Relaxed structures: CaLaAg4Si4

In CaLaAg4Si4, one Si atom in 16 (site 1 of 2) was replaced by Ge, As or Sb. All runs used one cell of 40 atoms, in which the atoms and the lattice relaxed.

CaLaAg4Si4 (P4/mmm), relaxed in r2SCAN:
{"group": "P4/mmm", "cell": {"a": 4.277, "c": 10.614}, "sites": [["Ag", "4i", 0, 0.5, 0.2451], ["Ca", "1a", 0, 0, 0], ["La", "1d", 0.5, 0.5, 0.5], ["Si", "2g", 0, 0, 0.3905], ["Si", "2h", 0.5, 0.5, 0.1084]]}

CaLaAg4Si4 (P4/mmm), relaxed in PBEsol:
{"group": "P4/mmm", "cell": {"a": 4.232, "c": 10.5}, "sites": [["Ag", "4i", 0, 0.5, 0.2458], ["Ca", "1a", 0, 0, 0], ["La", "1d", 0.5, 0.5, 0.5], ["Si", "2g", 0, 0, 0.3893], ["Si", "2h", 0.5, 0.5, 0.1097]]}

CaLaAg4Si4 (P4/mmm), relaxed in HSE06:
{"group": "P4/mmm", "cell": {"a": 4.278, "c": 10.644}, "sites": [["Ag", "4i", 0, 0.5, 0.2454], ["Ca", "1a", 0, 0, 0], ["La", "1d", 0.5, 0.5, 0.5], ["Si", "2g", 0, 0, 0.3913], ["Si", "2h", 0.5, 0.5, 0.108]]}

Ge substituting for Si (site 1 of 2) in CaLaAg4Si4 (P4/mmm), 1 in 16, relaxed in r2SCAN:
{"group": "I4mm", "cell": {"a": 8.562, "c": 21.266}, "sites": [["Ag", "8d", 0, 0.2492, 0.6228], ["Ag", "8d", 0, 0.2498, 0.8775], ["Ag", "8d", 0, 0.2511, 0.3777], ["Ag", "8d", 0, 0.2555, 0.121], ["Ca", "2a", 0, 0, 0.0003], ["Ca", "2a", 0, 0, 0.4997], ["Ca", "4b", 0, 0.5, 0.4997], ["Ge", "2a", 0, 0, 0.1955], ["La", "8c", 0.2497, 0.2497, 0.7502], ["Si", "2a", 0, 0, 0.3073], ["Si", "2a", 0, 0, 0.6956], ["Si", "2a", 0, 0, 0.8049], ["Si", "4b", 0, 0.5, 0.1956], ["Si", "4b", 0, 0.5, 0.3048], ["Si", "8c", 0.2497, 0.2497, 0.5541], ["Si", "8c", 0.2499, 0.2499, 0.9458]]}

Ge substituting for Si (site 1 of 2) in CaLaAg4Si4 (P4/mmm), 1 in 16, relaxed in PBEsol:
{"group": "I4mm", "cell": {"a": 8.473, "c": 21.03}, "sites": [["Ag", "8d", 0, 0.2493, 0.6231], ["Ag", "8d", 0, 0.2498, 0.8772], ["Ag", "8d", 0, 0.2511, 0.3775], ["Ag", "8d", 0, 0.2549, 0.1214], ["Ca", "2a", 0, 0, 0.0002], ["Ca", "2a", 0, 0, 0.4997], ["Ca", "4b", 0, 0.5, 0.4997], ["Ge", "2a", 0, 0, 0.1949], ["La", "8c", 0.2496, 0.2496, 0.7502], ["Si", "2a", 0, 0, 0.3079], ["Si", "2a", 0, 0, 0.6949], ["Si", "2a", 0, 0, 0.8055], ["Si", "4b", 0, 0.5, 0.1949], ["Si", "4b", 0, 0.5, 0.3054], ["Si", "8c", 0.2496, 0.2496, 0.5548], ["Si", "8c", 0.2499, 0.2499, 0.9451]]}

Ge substituting for Si (site 1 of 2) in CaLaAg4Si4 (P4/mmm), 1 in 16, relaxed in HSE06:
{"group": "I4mm", "cell": {"a": 8.567, "c": 21.323}, "sites": [["Ag", "8d", 0, 0.2492, 0.6229], ["Ag", "8d", 0, 0.2498, 0.8774], ["Ag", "8d", 0, 0.251, 0.3776], ["Ag", "8d", 0, 0.2549, 0.1213], ["Ca", "2a", 0, 0, 0.0003], ["Ca", "2a", 0, 0, 0.4996], ["Ca", "4b", 0, 0.5, 0.4997], ["Ge", "2a", 0, 0, 0.1956], ["La", "8c", 0.2496, 0.2496, 0.7503], ["Si", "2a", 0, 0, 0.3068], ["Si", "2a", 0, 0, 0.6959], ["Si", "2a", 0, 0, 0.8045], ["Si", "4b", 0, 0.5, 0.1959], ["Si", "4b", 0, 0.5, 0.3044], ["Si", "8c", 0.2497, 0.2497, 0.5539], ["Si", "8c", 0.2499, 0.2499, 0.946]]}

As substituting for Si (site 1 of 2) in CaLaAg4Si4 (P4/mmm), 1 in 16, relaxed in r2SCAN:
{"group": "I4mm", "cell": {"a": 8.564, "c": 21.297}, "sites": [["Ag", "8d", 0, 0.2491, 0.623], ["Ag", "8d", 0, 0.2494, 0.8772], ["Ag", "8d", 0, 0.2527, 0.3782], ["Ag", "8d", 0, 0.2594, 0.119], ["As", "2a", 0, 0, 0.1998], ["Ca", "2a", 0, 0, 0.5001], ["Ca", "2a", 0, 0, 0.9994], ["Ca", "4b", 0, 0.5, 0.4992], ["La", "8c", 0.2496, 0.2496, 0.25], ["Si", "2a", 0, 0, 0.3111], ["Si", "2a", 0, 0, 0.6959], ["Si", "2a", 0, 0, 0.8048], ["Si", "4b", 0, 0.5, 0.1959], ["Si", "4b", 0, 0.5, 0.3048], ["Si", "8c", 0.249, 0.249, 0.554], ["Si", "8c", 0.2498, 0.2498, 0.9459]]}

As substituting for Si (site 1 of 2) in CaLaAg4Si4 (P4/mmm), 1 in 16, relaxed in PBEsol:
{"group": "I4mm", "cell": {"a": 8.475, "c": 21.055}, "sites": [["Ag", "8d", 0, 0.2494, 0.6233], ["Ag", "8d", 0, 0.2496, 0.8768], ["Ag", "8d", 0, 0.2527, 0.3779], ["Ag", "8d", 0, 0.2571, 0.1199], ["As", "2a", 0, 0, 0.1986], ["Ca", "2a", 0, 0, 0.5001], ["Ca", "2a", 0, 0, 0.9993], ["Ca", "4b", 0, 0.5, 0.4994], ["La", "8c", 0.2495, 0.2495, 0.25], ["Si", "2a", 0, 0, 0.3113], ["Si", "2a", 0, 0, 0.6951], ["Si", "2a", 0, 0, 0.8055], ["Si", "4b", 0, 0.5, 0.195], ["Si", "4b", 0, 0.5, 0.3054], ["Si", "8c", 0.2489, 0.2489, 0.5547], ["Si", "8c", 0.2496, 0.2496, 0.9451]]}

As substituting for Si (site 1 of 2) in CaLaAg4Si4 (P4/mmm), 1 in 16, relaxed in HSE06:
{"group": "I4mm", "cell": {"a": 8.566, "c": 21.355}, "sites": [["Ag", "8d", 0, 0.2493, 0.6231], ["Ag", "8d", 0, 0.2496, 0.8772], ["Ag", "8d", 0, 0.2524, 0.3779], ["Ag", "8d", 0, 0.2577, 0.1195], ["As", "2a", 0, 0, 0.1997], ["Ca", "2a", 0, 0, 0.5001], ["Ca", "2a", 0, 0, 0.9993], ["Ca", "4b", 0, 0.5, 0.4992], ["La", "8c", 0.2497, 0.2497, 0.25], ["Si", "2a", 0, 0, 0.3102], ["Si", "2a", 0, 0, 0.6962], ["Si", "2a", 0, 0, 0.8045], ["Si", "4b", 0, 0.5, 0.1962], ["Si", "4b", 0, 0.5, 0.3044], ["Si", "8c", 0.2489, 0.2489, 0.5537], ["Si", "8c", 0.2499, 0.2499, 0.9461]]}

Sb substituting for Si (site 1 of 2) in CaLaAg4Si4 (P4/mmm), 1 in 16, relaxed in r2SCAN:
{"group": "I4mm", "cell": {"a": 8.6, "c": 21.364}, "sites": [["Ag", "8d", 0, 0.2474, 0.6233], ["Ag", "8d", 0, 0.2495, 0.878], ["Ag", "8d", 0, 0.2539, 0.3784], ["Ag", "8d", 0, 0.2694, 0.1171], ["Ca", "2a", 0, 0, 0.0005], ["Ca", "2a", 0, 0, 0.499], ["Ca", "4b", 0, 0.5, 0.4982], ["La", "8c", 0.2472, 0.2472, 0.7516], ["Sb", "2a", 0, 0, 0.1939], ["Si", "2a", 0, 0, 0.3138], ["Si", "2a", 0, 0, 0.6965], ["Si", "2a", 0, 0, 0.8057], ["Si", "4b", 0, 0.5, 0.1967], ["Si", "4b", 0, 0.5, 0.3052], ["Si", "8c", 0.2482, 0.2482, 0.5535], ["Si", "8c", 0.2499, 0.2499, 0.4457]]}

Sb substituting for Si (site 1 of 2) in CaLaAg4Si4 (P4/mmm), 1 in 16, relaxed in PBEsol:
{"group": "I4mm", "cell": {"a": 8.51, "c": 21.119}, "sites": [["Ag", "8d", 0, 0.2479, 0.6237], ["Ag", "8d", 0, 0.2496, 0.8776], ["Ag", "8d", 0, 0.2541, 0.3782], ["Ag", "8d", 0, 0.2675, 0.1176], ["Ca", "2a", 0, 0, 0.0003], ["Ca", "2a", 0, 0, 0.4991], ["Ca", "4b", 0, 0.5, 0.4984], ["La", "8c", 0.2474, 0.2474, 0.7514], ["Sb", "2a", 0, 0, 0.1935], ["Si", "2a", 0, 0, 0.3145], ["Si", "2a", 0, 0, 0.6957], ["Si", "2a", 0, 0, 0.8064], ["Si", "4b", 0, 0.5, 0.1958], ["Si", "4b", 0, 0.5, 0.3059], ["Si", "8c", 0.2478, 0.2478, 0.5542], ["Si", "8c", 0.25, 0.25, 0.9449]]}

Sb substituting for Si (site 1 of 2) in CaLaAg4Si4 (P4/mmm), 1 in 16, relaxed in HSE06:
{"group": "I4mm", "cell": {"a": 8.601, "c": 21.428}, "sites": [["Ag", "8d", 0, 0.2477, 0.6234], ["Ag", "8d", 0, 0.2496, 0.8779], ["Ag", "8d", 0, 0.2537, 0.3782], ["Ag", "8d", 0, 0.2671, 0.1176], ["Ca", "2a", 0, 0, 0.0003], ["Ca", "2a", 0, 0, 0.4991], ["Ca", "4b", 0, 0.5, 0.4984], ["La", "8c", 0.2472, 0.2472, 0.7516], ["Sb", "2a", 0, 0, 0.1944], ["Si", "2a", 0, 0, 0.3132], ["Si", "2a", 0, 0, 0.6968], ["Si", "2a", 0, 0, 0.8053], ["Si", "4b", 0, 0.5, 0.1969], ["Si", "4b", 0, 0.5, 0.3047], ["Si", "8c", 0.248, 0.248, 0.5532], ["Si", "8c", 0.2498, 0.2498, 0.4459]]}
